Relaxed surfaces of PbZrSm2O7 (P-4m2)

Miller indices refer to the conventional cell with roughly a = 7.6 Å, c = 10.7 Å. A slab's termination, or an adsorbate's site, needn't be the most stable one. Unless it was free, the lattice is the bulk crystal's, which may come from another functional.

A (101) slab (56 O, 8 Pb, 16 Sm and 8 Zr atoms), relaxed in r2SCAN with the first 38 atoms held:
88
Lattice="7.5706 0 0 0 13.1156 0 0 0 27.8241" pbc="T T F"
Pb 0 2.181 11.838
Sm 3.785 2.153 11.833
Pb 1.897 5.476 11.844
Pb 5.673 5.476 11.844
Sm 0 8.776 11.844
Zr 3.785 8.762 11.841
Zr 1.899 12.016 11.831
Zr 5.672 12.016 11.831
O 3.785 12.749 12.349
O 1.665 3.415 12.426
O 5.906 3.415 12.426
O 0 6.325 12.444
O 2.189 10.012 12.369
O 5.381 10.012 12.369
O 3.785 8.376 13.894
O 1.653 12.17 13.912
O 5.917 12.17 13.912
O 0 1.951 13.987
O 2.175 5.629 13.976
O 5.396 5.629 13.976
O 3.785 2.191 14.157
O 0 8.749 14.157
Pb 0 0.001 14.921
Sm 1.909 3.311 14.949
Sm 5.661 3.311 14.949
Zr 3.785 6.57 14.943
Sm 1.905 9.821 14.915
Sm 5.665 9.821 14.915
Sm 3.785 13.103 14.897
Sm 0 6.577 14.955
O 0 4.407 15.724
O 3.785 10.905 15.682
O 1.665 0.967 15.889
O 5.906 0.967 15.889
O 2.189 7.485 15.945
O 5.381 7.485 15.945
O 0 11.172 15.87
O 3.785 4.749 15.965
O 5.843 3.386 7.784
O 7.553 6.571 7.793
O 5.515 9.915 7.832
O 2.059 9.923 7.852
O 0.003 0.007 8.083
O 3.799 6.599 8.14
Pb 7.44 4.557 8.501
Zr 3.794 10.651 8.647
Sm 1.879 7.697 8.723
Sm 7.484 10.919 8.735
Sm 5.68 7.721 8.789
Sm 5.868 1.206 8.908
Sm 3.956 4.506 8.869
Sm 1.791 0.926 9.065
O 3.718 2.122 9.344
O 1.671 5.048 9.5
O 0.127 2.494 9.628
O 0.003 8.804 9.615
O 5.215 11.974 9.637
O 5.93 5.362 9.733
O 2.361 11.951 9.696
O 3.798 9.102 9.79
O 5.934 0.943 11.219
O 3.78 4.606 11.191
O 2.202 7.474 11.153
O 5.377 7.534 11.248
O 7.566 11.39 11.19
O 1.65 0.909 11.314
O 3.786 0.111 17.306
O 2.008 3.274 17.297
O 5.562 3.274 17.296
O 0 6.69 17.264
O 1.79 9.737 17.272
O 5.781 9.736 17.271
Sm 0 4.42 17.929
Sm 3.785 10.854 17.921
Zr 3.786 4.325 18.003
Zr 1.794 7.685 17.983
Zr 5.776 7.685 17.983
Pb 1.988 1.165 18.07
Pb 5.582 1.166 18.071
Pb 0 10.806 18.053
O 3.785 8.314 18.448
O 2.262 5.704 18.497
O 5.309 5.704 18.497
O 0 1.937 18.6
O 1.663 12.144 18.578
O 5.908 12.144 18.579
O 0 8.626 18.9
O 3.786 2.316 18.965

A (112) slab (84 O, 12 Pb, 24 Sm and 12 Zr atoms), relaxed in r2SCAN:
132
Lattice="10.7065 0 0 0 15.1437 0 0 0 27.4636" pbc="T T F"
O 2.726 5.746 7.886
O 2.742 9.444 7.923
O 2.726 1.74 7.952
Pb 1.618 7.584 8.042
O 2.744 13.389 7.967
Sm 1.303 3.684 8.202
Sm 1.32 11.452 8.207
Zr 1.663 15.131 8.194
O 0.095 5.968 8.276
O 0.109 9.164 8.27
O 0.106 1.469 8.423
O 0.11 13.688 8.431
O 9.911 11.402 9.421
O 9.987 3.741 9.564
O 5.402 3.768 9.875
Pb 9.471 5.776 9.896
O 8.376 7.59 9.874
Pb 9.465 9.394 9.892
O 5.474 11.388 9.941
O 8.561 15.132 9.91
Zr 9.554 1.769 9.98
Sm 3.984 1.892 9.982
O 2.45 3.764 10.012
Sm 3.974 5.683 9.976
O 2.319 7.591 10.025
Sm 3.973 9.486 10.008
O 2.452 11.396 10.043
Sm 3.995 13.246 10.013
Zr 9.545 13.347 9.983
O 2.257 15.129 10.043
O 5.161 7.597 10.071
O 5.194 15.128 10.054
O 8.059 12.927 11.424
O 0.064 1.626 11.518
O 8.074 2.145 11.457
O 8.039 5.454 11.481
O 8.016 9.765 11.461
O 0.1 13.46 11.492
Pb 6.658 3.765 11.649
O 0.022 5.855 11.616
O 0.035 9.356 11.601
Zr 6.635 11.395 11.616
Sm 6.755 15.119 11.645
Sm 6.634 7.612 11.737
Pb 1.334 7.598 11.88
Zr 1.395 15.118 11.941
Sm 1.401 3.792 11.979
Sm 1.478 11.356 12.035
O 2.659 1.602 12.147
O 5.412 2.065 12.083
O 5.414 5.461 12.071
O 2.687 5.895 12.1
O 5.419 9.795 12.147
O 2.732 9.243 12.151
O 5.416 12.972 12.15
O 2.714 13.581 12.22
Pb 4.102 1.882 13.739
O 3.017 3.79 13.732
O 7.631 3.79 13.732
O 10.621 3.79 13.732
Pb 4.102 5.698 13.724
Sm 9.216 5.652 13.712
O 4.973 7.624 13.662
Zr 4.153 9.466 13.716
Sm 9.154 9.573 13.673
O 3.118 11.362 13.732
O 7.576 11.362 13.732
O 10.637 11.362 13.732
Zr 4.153 13.258 13.748
O 0.326 15.131 13.701
O 7.988 15.122 13.712
Sm 9.216 1.927 13.752
O 0.326 7.592 13.762
O 7.988 7.601 13.752
Sm 9.154 13.15 13.791
O 4.973 15.099 13.802
O 2.714 9.142 15.243
O 2.659 5.978 15.317
O 5.416 9.751 15.313
O 5.419 12.928 15.317
O 2.732 13.481 15.313
O 2.687 1.685 15.364
O 5.414 2.119 15.393
O 5.412 5.515 15.381
Sm 1.478 11.368 15.429
Sm 1.401 3.788 15.485
Zr 1.395 7.605 15.523
Pb 1.334 15.126 15.583
Sm 6.634 15.111 15.726
O 0.022 1.724 15.847
Pb 6.658 3.814 15.815
Sm 6.755 7.604 15.819
Zr 6.635 11.328 15.847
O 0.064 5.953 15.946
O 0.035 13.367 15.863
O 8.039 2.126 15.983
O 8.074 5.434 16.006
O 0.1 9.264 15.972
O 8.059 9.796 16.04
O 8.016 12.958 16.003
O 2.257 7.594 17.421
O 5.194 7.595 17.409
O 2.452 11.327 17.421
O 2.319 15.132 17.438
O 5.161 15.126 17.393
Sm 3.974 1.896 17.488
O 2.45 3.815 17.452
Sm 3.984 5.688 17.481
Zr 9.554 5.81 17.483
Zr 9.545 9.376 17.48
Sm 3.995 9.477 17.45
O 5.474 11.335 17.523
Sm 3.973 13.238 17.455
Pb 9.471 1.804 17.567
O 5.402 3.811 17.589
O 8.561 7.592 17.553
Pb 9.465 13.329 17.571
O 8.376 15.133 17.59
O 9.987 3.838 17.899
O 9.911 11.321 18.042
O 0.106 6.11 19.04
O 0.11 9.035 19.033
O 0.095 1.611 19.188
O 0.109 13.559 19.193
Sm 1.303 3.896 19.262
Zr 1.663 7.592 19.27
Sm 1.32 11.271 19.256
Pb 1.618 15.139 19.421
O 2.726 5.84 19.511
O 2.744 9.334 19.496
O 2.742 13.279 19.54
O 2.726 1.834 19.577

A (101) slab (56 O, 8 Pb, 16 Sm and 8 Zr atoms), relaxed in r2SCAN with the first 37 atoms held:
88
Lattice="7.5706 0 0 0 13.1156 0 0 0 26.3746" pbc="T T F"
O 0 2.561 11.348
O 1.653 5.283 11.301
O 5.917 5.283 11.301
O 3.785 8.986 11.254
O 2.175 11.907 11.295
O 5.396 11.907 11.295
Zr 1.899 3.27 11.85
Zr 5.672 3.27 11.85
Sm 0 0.031 11.862
Zr 3.785 0.017 11.86
Sm 3.785 6.523 11.852
Pb 0 6.55 11.856
Pb 1.897 9.846 11.862
Pb 5.673 9.846 11.862
O 2.189 1.267 12.388
O 5.381 1.267 12.388
O 3.785 4.003 12.368
O 1.665 7.785 12.444
O 5.906 7.785 12.444
O 0 10.695 12.462
O 1.653 3.424 13.931
O 5.917 3.424 13.931
O 3.785 12.746 13.912
O 0 6.321 14.006
O 2.175 9.998 13.995
O 5.396 9.998 13.995
O 0 0.003 14.176
O 3.785 6.561 14.176
Sm 1.905 1.075 14.933
Sm 5.665 1.075 14.933
Pb 0 4.371 14.94
Sm 3.785 4.358 14.916
Sm 1.909 7.681 14.968
Sm 5.661 7.681 14.968
Sm 0 10.947 14.974
Zr 3.785 10.94 14.961
O 3.785 2.16 15.7
O 2.041 1.197 7.932
O 5.529 1.197 7.932
O 3.785 4.175 7.909
O 1.809 7.68 7.871
O 5.762 7.68 7.871
O 0 10.861 7.894
O 3.785 10.96 8.235
O 0 4.345 8.251
Pb 0 8.738 8.51
Zr 3.785 2.195 8.562
Sm 0 2.188 8.844
Sm 1.905 5.422 8.821
Sm 5.665 5.422 8.821
Sm 3.785 8.753 8.79
Sm 1.913 12.06 8.829
Sm 5.657 12.06 8.829
O 0 0.019 9.684
O 3.785 6.544 9.654
O 0 6.89 9.76
O 1.588 9.674 9.763
O 5.983 9.674 9.763
O 3.785 0.46 9.876
O 2.278 3.052 9.861
O 5.293 3.052 9.861
O 1.632 5.474 15.941
O 5.939 5.474 15.941
O 0 2.456 16.038
O 0 8.77 16.015
O 3.785 9.014 16.03
O 2.081 11.672 16.057
O 5.49 11.672 16.057
O 3.785 4.583 17.316
O 2.008 0.871 17.391
O 5.562 0.871 17.391
Sm 3.785 2.26 17.938
Pb 1.88 5.365 18.043
Pb 5.691 5.365 18.043
O 2.307 7.429 18.022
O 5.263 7.429 18.022
Zr 3.785 8.885 18.003
Zr 1.964 12.071 18.05
Zr 5.606 12.071 18.05
Sm 0 8.573 18.216
Pb 0 2.027 18.324
O 2.073 9.973 18.43
O 5.497 9.973 18.43
O 0 12.06 18.541
O 0 6.281 18.63
O 1.797 3.479 18.832
O 5.773 3.479 18.832
O 3.785 12.366 18.886

A (100) slab (56 O, 8 Pb, 16 Sm and 8 Zr atoms), relaxed in r2SCAN with the first 40 atoms held:
88
Lattice="7.5706 0 0 0 10.71 0 0 0 28.9479" pbc="T T F"
O 3.785 0 11.515
Sm 1.909 1.372 11.515
Sm 5.661 1.372 11.515
O 0 2.714 11.515
O 3.785 3.132 11.515
O 0 5.812 11.515
Zr 1.899 6.68 11.515
Zr 5.672 6.68 11.515
O 3.785 7.578 11.515
O 0 10.416 11.515
O 2.189 5.355 13.111
O 5.381 5.355 13.111
O 1.653 8.007 13.126
O 5.917 8.007 13.126
Sm 0 4.042 13.395
Zr 3.785 4.03 13.402
Sm 3.785 9.338 13.391
Pb 0 9.363 13.403
O 1.665 0 13.636
O 5.906 0 13.636
O 2.175 2.703 13.647
O 5.396 2.703 13.647
O 3.785 0.294 15.301
Pb 1.897 1.347 15.301
Pb 5.673 1.347 15.301
O 0 2.387 15.301
O 3.785 4.898 15.301
O 0 5.355 15.301
Sm 1.905 6.668 15.301
Sm 5.665 6.668 15.301
O 3.785 7.996 15.301
O 0 8.323 15.301
O 1.665 0 16.966
O 5.906 0 16.966
O 2.175 2.703 16.954
O 5.396 2.703 16.954
Sm 0 4.042 17.206
Zr 3.785 4.03 17.2
Sm 3.785 9.338 17.21
Pb 0 9.363 17.198
O 3.785 1.201 6.781
O 0 1.523 6.825
Pb 1.901 1.362 7.665
Pb 5.67 1.362 7.665
O 0 8.255 7.722
O 3.785 5.075 7.751
O 0 5.407 7.894
O 3.785 7.973 7.905
Sm 1.893 6.7 7.992
Sm 5.677 6.7 7.992
O 2.035 2.783 9.248
O 5.535 2.783 9.248
O 1.823 10.689 9.288
O 5.748 10.689 9.288
Zr 3.785 4.066 9.433
Pb 0 9.408 9.482
Sm 0 4.194 9.722
Sm 3.785 9.189 9.745
O 2.218 5.365 9.954
O 5.352 5.365 9.954
O 1.623 8.025 9.971
O 5.948 8.025 9.971
O 2.192 5.36 17.501
O 5.379 5.36 17.501
O 1.653 7.991 17.472
O 5.918 7.991 17.472
O 0 2.746 19.079
O 3.785 2.959 19.085
O 3.785 7.651 19.144
O 0 10.536 19.077
O 3.785 10.664 19.097
Sm 1.884 1.34 19.219
Sm 5.686 1.34 19.219
O 0 5.735 19.162
Zr 1.902 6.673 19.165
Zr 5.669 6.673 19.165
O 2.371 5.282 20.563
O 5.199 5.282 20.563
O 1.521 8.078 20.619
O 6.049 8.078 20.619
Sm 0 4.058 20.807
Sm 3.785 9.286 20.8
Zr 3.785 3.777 20.864
Pb 0 9.547 20.955
O 1.985 2.785 21.166
O 5.585 2.785 21.166
O 1.837 10.633 21.219
O 5.733 10.633 21.219

A (201) slab (84 O, 12 Pb, 24 Sm and 12 Zr atoms), relaxed in r2SCAN with the first 49 atoms held:
132
Lattice="7.5706 0 0 0 22.7185 0 0 0 26.0274" pbc="T T F"
O 0 22.446 11.051
O 0 11.395 11.159
O 3.785 11.79 11.299
O 1.653 16.923 11.405
O 5.917 16.923 11.405
Pb 0 6.937 11.586
Sm 3.785 6.918 11.567
Pb 0 18.293 11.595
Sm 3.785 18.266 11.598
O 1.665 19.641 11.825
O 5.906 19.641 11.825
O 3.785 2.096 11.887
O 0 2.526 12.04
O 0 14.316 12.192
O 1.665 8.13 12.254
O 5.906 8.13 12.254
Sm 1.905 3.764 12.477
Sm 5.665 3.764 12.477
Zr 1.899 15.135 12.481
Zr 5.672 15.135 12.481
O 2.175 22.193 12.715
O 5.396 22.193 12.715
O 3.785 15.981 12.78
O 3.785 5.016 12.92
O 0 5.325 13.029
O 2.175 10.674 13.166
O 5.396 10.674 13.166
Zr 3.785 0.644 13.388
Sm 0 0.653 13.398
Sm 0 12.021 13.375
Zr 3.785 12.007 13.376
O 2.189 13.354 13.544
O 5.381 13.354 13.544
O 0 18.657 13.726
O 3.785 18.934 13.824
O 3.785 7.852 13.922
O 2.189 1.797 14.104
O 5.381 1.797 14.104
Pb 1.897 8.845 14.273
Pb 5.673 8.845 14.273
Sm 1.909 20.228 14.281
Sm 5.661 20.228 14.281
O 1.653 15.849 14.442
O 5.917 15.849 14.442
O 0 9.826 14.62
O 0 21.493 14.728
O 3.785 21.888 14.868
O 1.653 4.302 14.974
O 5.917 4.302 14.974
Pb 0 19.396 7.797
O 1.573 6.56 7.865
O 5.997 6.56 7.865
Pb 0 8.065 8.093
Sm 3.785 8.022 8.185
O 1.792 9.264 8.2
O 5.778 9.264 8.2
O 3.785 3.691 8.415
O 3.785 14.908 8.44
Sm 3.785 19.784 8.368
O 0 15.134 8.63
O 0 4.126 8.699
O 1.667 20.47 8.695
O 5.904 20.47 8.695
Zr 1.999 4.905 8.997
Zr 5.571 4.905 8.997
O 2.043 12.123 9.195
O 5.527 12.123 9.195
Sm 1.933 16.097 9.172
Sm 5.638 16.097 9.172
O 3.785 17.793 9.216
O 3.785 6.091 9.35
O 0 17.909 9.37
O 2.286 0.605 9.614
O 5.285 0.605 9.614
Zr 3.785 13.119 9.601
Zr 3.785 2.07 9.817
Sm 0 13.183 9.828
Sm 0 2.032 9.872
O 2.004 3.158 10.227
O 5.566 3.158 10.227
O 0 8.562 10.17
O 3.785 8.845 10.243
O 3.785 20.498 10.45
Sm 1.9 10.177 10.553
Sm 5.671 10.177 10.553
O 2.262 14.395 10.605
O 5.308 14.395 10.605
Pb 1.869 21.525 10.649
Pb 5.701 21.525 10.649
O 1.665 5.693 10.859
O 5.905 5.693 10.859
Sm 3.785 16.833 15.023
Pb 0 5.604 15.202
Sm 3.785 5.641 15.237
O 1.649 6.988 15.304
O 5.922 6.988 15.304
Pb 0 16.939 15.325
O 3.785 12.238 15.432
O 0 12.61 15.52
O 0 1.524 15.649
Zr 1.907 2.496 16.006
Zr 5.664 2.496 16.006
Sm 1.872 13.875 16.009
Sm 5.698 13.875 16.009
O 1.758 18.164 15.967
O 5.812 18.164 15.967
O 3.785 3.219 16.306
O 3.785 15.071 16.332
O 2.316 9.538 16.387
O 5.254 9.538 16.387
O 0 15.27 16.644
O 2.142 20.839 16.715
O 5.428 20.839 16.715
Sm 0 22.233 16.85
Zr 3.785 22.155 16.8
Sm 0 10.812 16.98
Zr 3.785 11.089 16.975
O 2.228 0.738 17.082
O 5.343 0.738 17.082
O 0 6.162 17.289
O 3.785 6.614 17.35
Sm 1.743 7.587 17.53
Sm 5.827 7.587 17.53
O 2.064 12.014 17.538
O 5.507 12.014 17.538
O 0.662 3.321 17.633
O 6.909 3.321 17.633
Pb 1.848 19.074 17.916
Pb 5.723 19.074 17.916
O 0 8.897 18.194
O 0 20.122 18.354
O 3.785 18.94 18.722

A (101) slab (112 O, 16 Pb, 32 Sm and 16 Zr atoms), relaxed in r2SCAN with the first 76 atoms held:
176
Lattice="13.1156 0 0 0 15.1412 0 0 0 27.8426" pbc="T T F"
Zr 3.27 1.899 11.85
Zr 3.27 5.672 11.85
Zr 3.27 9.47 11.85
Zr 3.27 13.242 11.85
Sm 0.031 0 11.862
Pb 6.55 0 11.856
Pb 9.846 1.897 11.862
Zr 0.017 3.785 11.86
Sm 6.523 3.785 11.852
Pb 9.846 5.673 11.862
Sm 0.031 7.571 11.862
Pb 6.55 7.571 11.856
Pb 9.846 9.468 11.862
Zr 0.017 11.356 11.86
Sm 6.523 11.356 11.852
Pb 9.846 13.244 11.862
O 7.785 1.665 12.444
O 1.267 2.189 12.388
O 4.003 3.785 12.368
O 1.267 5.381 12.388
O 7.785 5.906 12.444
O 7.785 9.236 12.444
O 1.267 9.76 12.388
O 4.003 11.356 12.368
O 1.267 12.952 12.388
O 7.785 13.476 12.444
O 10.695 0 12.462
O 10.695 7.571 12.462
O 3.424 1.653 13.931
O 12.746 3.785 13.912
O 3.424 5.917 13.931
O 3.424 9.224 13.931
O 12.746 11.356 13.912
O 3.424 13.488 13.931
O 6.321 0 14.006
O 9.998 2.175 13.995
O 9.998 5.396 13.995
O 6.321 7.571 14.006
O 9.998 9.746 13.995
O 9.998 12.966 13.995
O 0.003 0 14.176
O 6.561 3.785 14.176
O 0.003 7.571 14.176
O 6.561 11.356 14.176
Pb 4.371 0 14.94
Sm 1.075 1.905 14.933
Sm 4.358 3.785 14.916
Sm 1.075 5.665 14.933
Pb 4.371 7.571 14.94
Sm 1.075 9.476 14.933
Sm 4.358 11.356 14.916
Sm 1.075 13.236 14.933
Sm 10.947 0 14.974
Sm 7.681 1.909 14.968
Zr 10.94 3.785 14.961
Sm 7.681 5.661 14.968
Sm 10.947 7.571 14.974
Sm 7.681 9.48 14.968
Zr 10.94 11.356 14.961
Sm 7.681 13.232 14.968
O 8.777 0 15.742
O 2.16 3.785 15.7
O 8.777 7.571 15.742
O 2.16 11.356 15.7
O 2.427 0 15.889
O 5.337 1.665 15.907
O 5.337 5.906 15.907
O 2.427 7.571 15.889
O 5.337 9.236 15.907
O 5.337 13.476 15.907
O 11.855 2.189 15.964
O 9.119 3.785 15.984
O 11.855 5.381 15.964
O 11.855 9.76 15.964
O 9.119 11.356 15.984
O 11.855 12.952 15.964
O 10.853 -0.001 7.832
O 10.853 7.572 7.832
O 7.673 9.386 7.848
O 7.673 13.326 7.848
O 1.136 2.076 7.889
O 1.136 5.495 7.889
O 1.208 9.625 7.877
O 4.187 11.356 7.867
O 1.208 13.087 7.877
O 10.958 3.785 8.164
O 4.343 7.586 8.169
O 10.958 11.356 8.186
O 4.343 15.126 8.169
Zr 2.186 11.356 8.537
Pb 8.875 7.804 8.572
Pb 8.875 14.907 8.572
Sm 12.045 1.837 8.749
Zr 1.857 3.785 8.674
Sm 12.045 5.734 8.749
Sm 2.151 7.732 8.789
Sm 5.362 9.557 8.77
Sm 12.136 9.56 8.846
Sm 8.771 11.356 8.815
Sm 5.362 13.155 8.77
Sm 12.136 13.152 8.846
Sm 2.151 14.98 8.789
Sm 8.938 3.785 9.006
Sm 5.305 1.727 9.066
Sm 5.305 5.844 9.066
O 6.529 3.785 9.188
O 9.522 1.649 9.645
O 9.522 5.922 9.645
O 6.533 11.356 9.638
O 0.022 -0.001 9.656
O 6.957 0.219 9.669
O 3.221 2.381 9.75
O 3.221 5.189 9.75
O 6.957 7.352 9.669
O 0.022 7.572 9.656
O 0.326 3.785 9.841
O 9.743 9.27 9.768
O 3.068 9.823 9.833
O 0.415 11.356 9.825
O 3.068 12.889 9.833
O 9.743 13.441 9.768
O 11.851 2.21 11.25
O 11.851 5.361 11.25
O 2.609 0.026 11.308
O 8.955 3.785 11.293
O 2.609 7.544 11.308
O 5.29 9.161 11.254
O 11.907 9.748 11.33
O 8.978 11.356 11.306
O 11.907 12.964 11.33
O 5.29 13.551 11.254
O 5.3 1.674 11.354
O 5.3 5.896 11.354
O 11.058 0.001 17.317
O 0.98 1.827 17.312
O 7.643 2.017 17.331
O 4.44 3.785 17.336
O 7.643 5.553 17.331
O 0.98 5.743 17.312
O 11.058 7.57 17.317
O 1.011 9.366 17.313
O 1.011 13.346 17.313
O 7.505 9.791 17.738
O 4.647 11.356 17.659
O 7.505 12.921 17.738
Sm 2.114 3.785 17.927
Sm 2.053 11.356 17.949
Pb 2.035 0.05 18.049
Sm 8.828 0.111 17.972
Zr 12.051 1.814 17.98
Zr 8.68 3.785 17.994
Zr 12.051 5.757 17.98
Pb 2.035 7.521 18.049
Sm 8.828 7.459 17.972
Pb 5.405 9.34 18.033
Zr 12.112 9.34 17.973
Zr 8.951 11.356 17.969
Pb 5.405 13.372 18.033
Zr 12.112 13.372 17.973
Pb 5.511 2.027 18.066
Pb 5.511 5.544 18.066
O 10.033 2.222 18.527
O 12.615 3.785 18.487
O 10.033 5.348 18.527
O 10.138 9.817 18.538
O 12.729 11.356 18.474
O 10.138 12.895 18.538
O 6.297 0.081 18.645
O 3.398 1.658 18.622
O 3.398 5.912 18.622
O 6.297 7.49 18.645
O 3.356 9.179 18.624
O 3.356 13.533 18.624
O 13.029 0.015 18.904
O 13.029 7.556 18.904
O 6.652 3.785 18.97

A (100) slab (112 O, 16 Pb, 32 Sm and 16 Zr atoms), relaxed in r2SCAN with the first 68 atoms held:
176
Lattice="7.5706 0 0 0 21.42 0 0 0 30.6012" pbc="T T F"
O 2.189 5.355 13.111
O 5.381 5.355 13.111
O 1.653 8.007 13.126
O 5.917 8.007 13.126
O 2.189 16.065 13.111
O 5.381 16.065 13.111
O 1.653 18.717 13.126
O 5.917 18.717 13.126
Sm 0 4.042 13.395
Zr 3.785 4.03 13.402
Sm 3.785 9.338 13.391
Pb 0 9.363 13.403
Zr 3.785 14.74 13.402
Sm 0 14.752 13.395
Sm 3.785 20.048 13.391
Pb 0 20.073 13.403
O 1.665 0 13.636
O 5.906 0 13.636
O 2.175 2.703 13.647
O 5.396 2.703 13.647
O 1.665 10.71 13.636
O 5.906 10.71 13.636
O 2.175 13.413 13.647
O 5.396 13.413 13.647
O 3.785 0.294 15.301
Pb 1.897 1.347 15.301
Pb 5.673 1.347 15.301
O 0 2.387 15.301
O 3.785 4.898 15.301
O 0 5.355 15.301
Sm 1.905 6.668 15.301
Sm 5.665 6.668 15.301
O 3.785 7.996 15.301
O 0 8.323 15.301
O 3.785 11.004 15.301
Pb 1.897 12.057 15.301
Pb 5.673 12.057 15.301
O 0 13.097 15.301
O 3.785 15.608 15.301
O 0 16.065 15.301
Sm 1.905 17.378 15.301
Sm 5.665 17.378 15.301
O 3.785 18.706 15.301
O 0 19.033 15.301
O 1.665 0 16.966
O 5.906 0 16.966
O 2.175 2.703 16.954
O 5.396 2.703 16.954
O 1.665 10.71 16.966
O 5.906 10.71 16.966
O 2.175 13.413 16.954
O 5.396 13.413 16.954
Sm 0 4.042 17.206
Zr 3.785 4.03 17.2
Sm 3.785 9.338 17.21
Pb 0 9.363 17.198
Zr 3.785 14.74 17.2
Sm 0 14.752 17.206
Sm 3.785 20.048 17.21
Pb 0 20.073 17.198
O 2.189 5.355 17.49
O 5.381 5.355 17.49
O 1.653 8.007 17.476
O 5.917 8.007 17.476
O 2.189 16.065 17.49
O 5.381 16.065 17.49
O 1.653 18.717 17.476
O 5.917 18.717 17.476
O 3.785 1.315 6.717
O 0 1.646 6.724
Pb 1.889 1.43 7.598
Pb 5.682 1.43 7.598
O 3.785 4.959 7.742
O 0 8.156 7.659
O 0 5.322 7.922
O 3.785 7.888 7.926
Sm 1.864 6.695 8.018
Sm 5.706 6.695 8.018
O 1.809 21.081 8.77
O 5.762 21.081 8.77
O 2.015 2.637 9.337
O 5.555 2.637 9.337
Pb 0 9.489 9.333
Zr 3.785 4.061 9.442
O 1.844 10.611 9.406
O 5.727 10.611 9.406
O 1.987 13.493 9.431
O 5.583 13.493 9.431
Pb 0 20.139 9.61
Sm 3.785 9.297 9.655
Zr 3.785 14.463 9.739
Sm 0 4.193 9.767
Sm 0 14.697 9.786
Sm 3.785 19.838 9.778
O 2.226 5.294 10.001
O 5.344 5.294 10.001
O 1.549 7.945 9.955
O 6.022 7.945 9.955
O 2.385 16.017 10.032
O 5.186 16.017 10.032
O 1.581 18.836 10.053
O 5.99 18.836 10.053
Sm 1.874 11.96 11.344
Sm 5.697 11.96 11.344
O 0 10.367 11.44
O 0 16.437 11.439
O 0 21.303 11.363
O 3.785 21.364 11.384
O 3.785 3.043 11.487
O 0 5.76 11.541
Zr 1.893 6.722 11.536
Zr 5.678 6.722 11.536
O 3.785 7.591 11.509
O 0 13.425 11.535
O 3.785 13.692 11.524
Zr 1.907 17.319 11.459
Zr 5.664 17.319 11.459
O 3.785 18.327 11.491
Sm 1.938 1.474 11.612
Sm 5.633 1.474 11.612
O 0 2.693 11.588
O 3.785 10.693 11.572
Sm 1.938 12.184 18.989
Sm 5.633 12.184 18.989
O 0 13.403 19.013
O 3.785 21.403 19.029
O 0 2.715 19.067
O 3.785 2.982 19.078
Zr 1.907 6.609 19.142
Zr 5.664 6.609 19.142
O 3.785 7.617 19.11
O 3.785 13.753 19.114
O 0 16.47 19.06
Zr 1.893 17.432 19.065
Zr 5.678 17.432 19.065
O 3.785 18.301 19.092
O 0 5.727 19.162
O 0 10.593 19.238
O 3.785 10.654 19.217
O 0 21.077 19.162
Sm 1.874 1.25 19.258
Sm 5.697 1.25 19.258
O 1.581 8.126 20.548
O 5.99 8.126 20.548
O 2.385 5.307 20.57
O 5.186 5.307 20.57
O 2.226 16.004 20.601
O 5.344 16.004 20.601
O 1.549 18.655 20.646
O 6.022 18.655 20.646
Sm 0 3.987 20.815
Sm 3.785 9.128 20.823
Sm 0 14.903 20.835
Zr 3.785 3.753 20.862
Sm 3.785 20.007 20.946
Pb 0 9.429 20.991
O 1.987 2.783 21.17
O 5.583 2.783 21.17
Zr 3.785 14.771 21.159
O 1.844 21.321 21.195
O 5.727 21.321 21.195
O 2.015 13.347 21.264
O 5.555 13.347 21.264
Pb 0 20.199 21.268
O 1.809 10.371 21.831
O 5.762 10.371 21.831
Sm 1.864 17.405 22.583
Sm 5.706 17.405 22.583
O 0 16.032 22.679
O 3.785 18.598 22.675
O 3.785 15.669 22.859
O 0 18.866 22.942
Pb 1.889 12.14 23.003
Pb 5.682 12.14 23.003
O 3.785 12.025 23.884
O 0 12.356 23.877
